Relaxed structures: P63/mmc TaS2(0001) on Fm-3m Co2FeAl(100)

5 cells of TaS2(0001) on 3 of Co2FeAl(100), with [1-100] along [001]; the film is strained by +1.9% and −1.9% in the plane and −0.4% along its normal. The learned potential PET-MAD placed the film on the substrate, for up to three pairs of terminations. DFT then relaxed up to 6 Å on each side of the interface, with the rest of the substrate held and the rest of the film rigid, and the same atoms of each slab alone.

The interface (15 Al, 30 Co, 15 Fe, 20 S and 10 Ta atoms), relaxed in r2SCAN+rVV10:
90
Lattice="3.9907 3.9907 0 -7.9814 3.9907 0 0 0 38.4" pbc="T T F"
Co -3.991 1.995 7.191
Co 0 1.995 7.191
Co -5.986 3.991 7.191
Co -1.995 3.991 7.191
Co 1.995 3.991 7.191
Co -3.991 5.986 7.191
Fe 0 0 8.601
Al -1.995 1.995 8.601
Al 1.995 1.995 8.601
Fe -3.991 3.991 8.601
Fe 0 3.991 8.601
Al -1.995 5.986 8.601
Co -3.991 1.995 10.012
Co 0 1.995 10.012
Co -5.986 3.991 10.012
Co -1.995 3.991 10.012
Co 1.995 3.991 10.012
Co -3.991 5.986 10.012
Al 0 0 11.423
Fe -1.995 1.995 11.423
Fe 1.995 1.995 11.423
Al -3.991 3.991 11.423
Al 0 3.991 11.423
Fe -1.995 5.986 11.423
Co -3.991 1.995 12.834
Co 0 1.995 12.834
Co -5.986 3.991 12.834
Co -1.995 3.991 12.834
Co 1.995 3.991 12.834
Co -3.991 5.986 12.834
Fe 0 0 14.245
Al -1.995 1.995 14.245
Al 1.995 1.995 14.245
Fe -3.991 3.991 14.245
Fe 0 3.991 14.245
Al -1.995 5.986 14.245
Co -3.989 1.999 15.666
Co 0.002 1.997 15.661
Co -5.984 3.993 15.662
Co -1.993 3.992 15.668
Co 1.999 3.994 15.663
Co -3.988 5.989 15.66
Fe -1.992 2 17.049
Fe 2 2 17.041
Fe -1.991 5.99 17.049
Al -7.976 3.992 17.055
Al -3.99 4 17.056
Al 0.008 3.993 17.052
Co -3.981 2.005 18.517
Co 0.004 1.998 18.505
Co -5.986 4 18.507
Co -1.985 3.993 18.516
Co 2.005 4.001 18.514
Co -3.983 5.995 18.513
Fe -3.952 3.973 19.83
Fe -0.007 4.014 19.812
Fe -0.013 0.021 19.872
Al -1.969 1.982 19.933
Al -5.975 5.982 19.87
Al -2.013 6.023 19.903
S -0.989 1.128 22.071
S -3.421 3.528 22.115
S -0.198 4.277 22.125
S -2.571 6.668 22.127
S -5.821 5.88 22.174
Ta -2.859 1.645 23.684
Ta 0.311 2.437 23.716
Ta -5.259 4.022 23.72
Ta -2.061 4.82 23.709
Ta -4.458 7.241 23.686
S -1.03 1.083 25.221
S -3.409 3.478 25.229
S -0.206 4.294 25.227
S -5.798 5.892 25.224
S -2.627 6.669 25.225
S -1.578 2.928 28.19
S 1.615 3.726 28.19
S -7.165 4.524 28.19
S -3.972 5.322 28.19
S -0.779 6.12 28.19
Ta -2.921 1.586 29.735
Ta 0.272 2.384 29.735
Ta -5.315 3.981 29.735
Ta -2.122 4.779 29.735
Ta -4.517 7.173 29.735
S -1.58 2.928 31.296
S 1.613 3.726 31.296
S -7.167 4.524 31.296
S -3.974 5.322 31.296
S -0.782 6.12 31.296

The strained slab of P63/mmc TaS2(0001) alone (20 S and 10 Ta atoms), relaxed in r2SCAN+rVV10:
30
Lattice="3.9907 3.9907 0 -7.9814 3.9907 0 0 0 22.4" pbc="T T F"
S -0.997 1.147 6.608
S -3.392 3.54 6.607
S -0.202 4.338 6.606
S -5.788 5.934 6.605
S -2.595 6.734 6.607
Ta -2.853 1.674 8.165
Ta 0.342 2.478 8.165
Ta -5.245 4.072 8.165
Ta -2.056 4.872 8.165
Ta -4.452 7.262 8.165
S -0.995 1.146 9.713
S -3.39 3.539 9.714
S -0.199 4.338 9.715
S -5.785 5.933 9.715
S -2.592 6.733 9.714
S -1.508 3.028 12.684
S 1.685 3.826 12.684
S -7.095 4.624 12.684
S -3.902 5.422 12.684
S -0.71 6.22 12.684
Ta -2.851 1.686 14.228
Ta 0.342 2.484 14.228
Ta -5.245 4.08 14.228
Ta -2.052 4.879 14.228
Ta -4.447 7.273 14.228
S -1.51 3.028 15.79
S 1.683 3.826 15.79
S -7.097 4.624 15.79
S -3.904 5.422 15.79
S -0.712 6.22 15.79

The interface (15 Al, 30 Co, 15 Fe, 20 S and 10 Ta atoms), relaxed in r2SCAN+rVV10:
90
Lattice="3.9907 3.9907 0 -7.9814 3.9907 0 0 0 38.4" pbc="T T F"
Al 0 0 7.262
Fe -1.995 1.995 7.262
Fe 1.995 1.995 7.262
Al -3.991 3.991 7.262
Al 0 3.991 7.262
Fe -1.995 5.986 7.262
Co -3.991 1.995 8.672
Co 0 1.995 8.672
Co -5.986 3.991 8.672
Co -1.995 3.991 8.672
Co 1.995 3.991 8.672
Co -3.991 5.986 8.672
Fe 0 0 10.084
Al -1.995 1.995 10.084
Al 1.995 1.995 10.084
Fe -3.991 3.991 10.084
Fe 0 3.991 10.084
Al -1.995 5.986 10.084
Co -3.991 1.995 11.494
Co 0 1.995 11.494
Co -5.986 3.991 11.494
Co -1.995 3.991 11.494
Co 1.995 3.991 11.494
Co -3.991 5.986 11.494
Al 0 0 12.905
Fe -1.995 1.995 12.905
Fe 1.995 1.995 12.905
Al -3.991 3.991 12.905
Al 0 3.991 12.905
Fe -1.995 5.986 12.905
Co -3.991 1.995 14.316
Co 0 1.995 14.316
Co -5.986 3.991 14.316
Co -1.995 3.991 14.316
Co 1.995 3.991 14.316
Co -3.991 5.986 14.316
Fe 0.003 0.004 15.72
Al -1.992 1.992 15.719
Al 1.992 1.992 15.722
Fe -3.993 3.989 15.72
Fe -0.002 3.989 15.722
Al -1.998 5.989 15.719
Co -4 2.003 17.132
Co -1.992 3.982 17.132
Co 1.991 3.987 17.138
Co -3.992 5.981 17.134
Co 0.006 1.994 17.153
Co -5.988 3.995 17.155
Fe -2.007 1.98 18.526
Al -3.956 4.008 18.532
Al 0.018 4.028 18.53
Al 3.961 3.961 18.528
Fe -2.011 5.975 18.526
Fe -5.968 6.002 18.565
Co -0.04 2.024 19.849
Co -1.945 3.917 19.947
Co -5.964 3.95 19.857
Co -4.064 2.044 19.95
Co 2.037 4.105 20.165
Co -3.877 6.022 20.162
S -2.618 2.135 21.565
S -1.844 5.354 21.567
S -4.22 7.742 21.604
S 0.607 2.94 21.685
S -5.026 4.585 21.688
Ta -4.456 2.685 23.169
Ta -1.291 3.512 23.166
Ta 1.918 4.292 23.22
Ta -6.868 5.092 23.239
Ta -3.677 5.9 23.222
S -2.622 2.164 24.713
S 0.553 2.969 24.749
S -4.998 4.53 24.75
S -1.815 5.345 24.713
S -4.227 7.735 24.761
S -0.818 1.569 27.718
S -3.213 3.963 27.718
S -0.02 4.761 27.718
S -5.607 6.358 27.718
S -2.414 7.156 27.718
Ta -4.555 2.622 29.263
Ta -1.363 3.42 29.263
Ta 1.83 4.218 29.263
Ta -6.95 5.016 29.263
Ta -3.757 5.814 29.263
S -0.82 1.569 30.825
S -3.215 3.963 30.825
S -0.022 4.761 30.825
S -5.609 6.358 30.825
S -2.417 7.156 30.825
